Relaxed crystal structures

ThRuTe (F-43m), relaxed in r2SCAN:
{"group": "F-43m", "cell": {"a": 6.681}, "sites": [["Th", "4a", 0, 0, 0], ["Ru", "4c", 0.25, 0.25, 0.25], ["Te", "4b", 0.5, 0.5, 0.5]]}
